Relaxed point defects in CuMg2InTe4 (I-4)

Each is one defect in a periodic cell, named by the atoms that it adds and removes. Nearby atoms may have rearranged, and its site needn't be the most stable one. Unless it was free, the lattice is the bulk crystal's, which may come from another functional.

Mg in place of one In atom (Cu16In15Mg33Te64, charge -1), relaxed in r2SCAN+rVV10:
128
Lattice="0 -12.6679 -12.6055 -12.6679 0 -12.6055 12.6679 0 -12.6055" pbc="T T T"
Mg -0.001 -9.507 -34.666
Mg -3.14 -12.634 -34.636
Te -1.659 -10.991 -33.019
Mg -0.041 -12.645 -31.551
Cu -3.162 -9.526 -31.521
Te -4.693 -10.981 -30.026
Te 1.653 -10.994 -30.047
Te -1.658 -8.015 -30.048
In 3.155 -12.656 -28.379
Mg -6.337 -9.5 -28.355
Mg 0 -9.501 -28.379
In -3.155 -6.346 -28.379
Mg 0 -3.171 -28.361
Te -7.824 -11.153 -26.692
Te -1.493 -11.16 -26.697
Te 4.84 -11.165 -26.696
Te -4.843 -7.833 -26.693
Te 1.491 -7.84 -26.698
Te -1.497 -4.827 -26.692
Cu -12.647 -12.662 -25.201
Cu 6.337 -12.665 -25.211
Mg -9.528 -9.537 -25.182
Mg -3.174 -9.503 -25.218
Mg 3.171 -9.498 -25.219
Cu -0.002 -6.333 -25.213
Te -11.176 -11.158 -23.709
Te -4.826 -11.18 -23.728
Te 1.516 -11.18 -23.732
Te 7.855 -11.179 -23.74
Te -7.857 -7.817 -23.733
Te -1.519 -7.821 -23.732
Te 4.822 -7.821 -23.729
Te -4.822 -4.844 -23.733
Te 1.51 -4.843 -23.729
Te -1.519 -1.481 -23.74
Mg -9.534 -12.638 -22.09
In -6.361 -9.502 -22.061
In 0 -9.499 -22.062
In 6.36 -9.497 -22.063
Mg -3.172 -6.33 -22.053
Mg 3.17 -6.327 -22.055
In -0.002 -3.14 -22.065
Mg -9.533 -6.367 -22.019
Te -8.018 -11.01 -20.382
Te -1.677 -11.007 -20.385
Te 4.663 -11 -20.39
Te -11.015 -8.017 -20.414
Te -4.665 -7.998 -20.389
Te 1.676 -7.991 -20.384
Te 8.017 -7.993 -20.38
Te -8.01 -4.671 -20.397
Te -1.675 -4.667 -20.39
Te 4.66 -4.669 -20.384
Te -4.661 -1.66 -20.402
Te 1.678 -1.655 -20.385
Mg -6.342 -12.665 -18.917
Cu -9.511 -9.482 -18.914
Cu -3.17 -9.5 -18.903
Cu 3.166 -9.502 -18.902
Mg -12.631 -6.365 -18.946
Mg -6.344 -6.334 -18.911
Mg -0.004 -6.329 -18.905
Mg 6.34 -6.337 -18.917
Cu -9.504 -3.173 -18.907
Cu -3.17 -3.159 -18.911
Cu 3.164 -3.162 -18.905
Cu 9.501 -3.172 -18.904
Mg -6.327 -0.001 -18.912
Te -4.685 -10.992 -17.429
Te 1.648 -10.985 -17.418
Te -7.981 -8.024 -17.424
Te -1.652 -8.014 -17.42
Te 4.682 -8.009 -17.428
Te -11.025 -4.655 -17.427
Te -4.685 -4.652 -17.434
Te 1.655 -4.655 -17.424
Te 7.984 -4.657 -17.424
Te -7.989 -1.678 -17.432
Te -1.647 -1.684 -17.425
Te 4.682 -1.679 -17.423
Mg -6.333 -9.499 -15.752
In -9.496 -6.332 -15.774
In -3.168 -6.324 -15.751
Mg -6.336 -3.165 -15.752
Mg 0.001 -3.162 -15.753
Mg 6.335 -3.166 -15.751
In -3.173 -0.002 -15.771
In -3.156 -12.654 -15.75
Mg -0.001 -9.497 -15.725
In 3.157 -6.344 -15.749
In -9.5 -0.003 -15.748
Te -1.497 -11.167 -14.072
Te -4.848 -7.839 -14.091
Te 1.495 -7.827 -14.07
Te -7.83 -4.826 -14.081
Te -1.483 -4.817 -14.092
Te 4.841 -4.826 -14.088
Te -11.187 -1.513 -14.096
Te -4.843 -1.505 -14.08
Te 1.497 -1.505 -14.084
Te 7.827 -1.504 -14.089
Mg -3.143 -9.456 -12.581
Cu -6.331 -6.329 -12.601
Cu -0.022 -6.332 -12.59
Cu 6.327 -6.334 -12.603
Mg -9.504 -3.157 -12.608
Mg -3.169 -3.176 -12.605
Mg 3.164 -3.173 -12.601
Mg 9.502 -3.161 -12.604
Cu -6.342 -0.001 -12.602
Cu -0.002 -0.001 -12.607
Te -1.489 -7.847 -11.102
Te 1.519 -4.851 -11.126
Te -4.817 -4.85 -11.111
Te -7.849 -1.49 -11.114
Te -1.512 -1.49 -11.122
Te 4.821 -1.488 -11.128
Mg -3.128 -6.369 -9.48
In -6.332 -3.169 -9.463
In 0.001 -3.188 -9.455
In 6.332 -3.167 -9.452
Mg -3.172 -0.004 -9.449
Mg 3.172 -0.001 -9.448
Te -1.679 -4.679 -7.776
Te -4.66 -1.663 -7.778
Te 1.675 -1.661 -7.783
Mg 0.001 -0.003 -6.298
Te -1.658 -1.678 -4.818
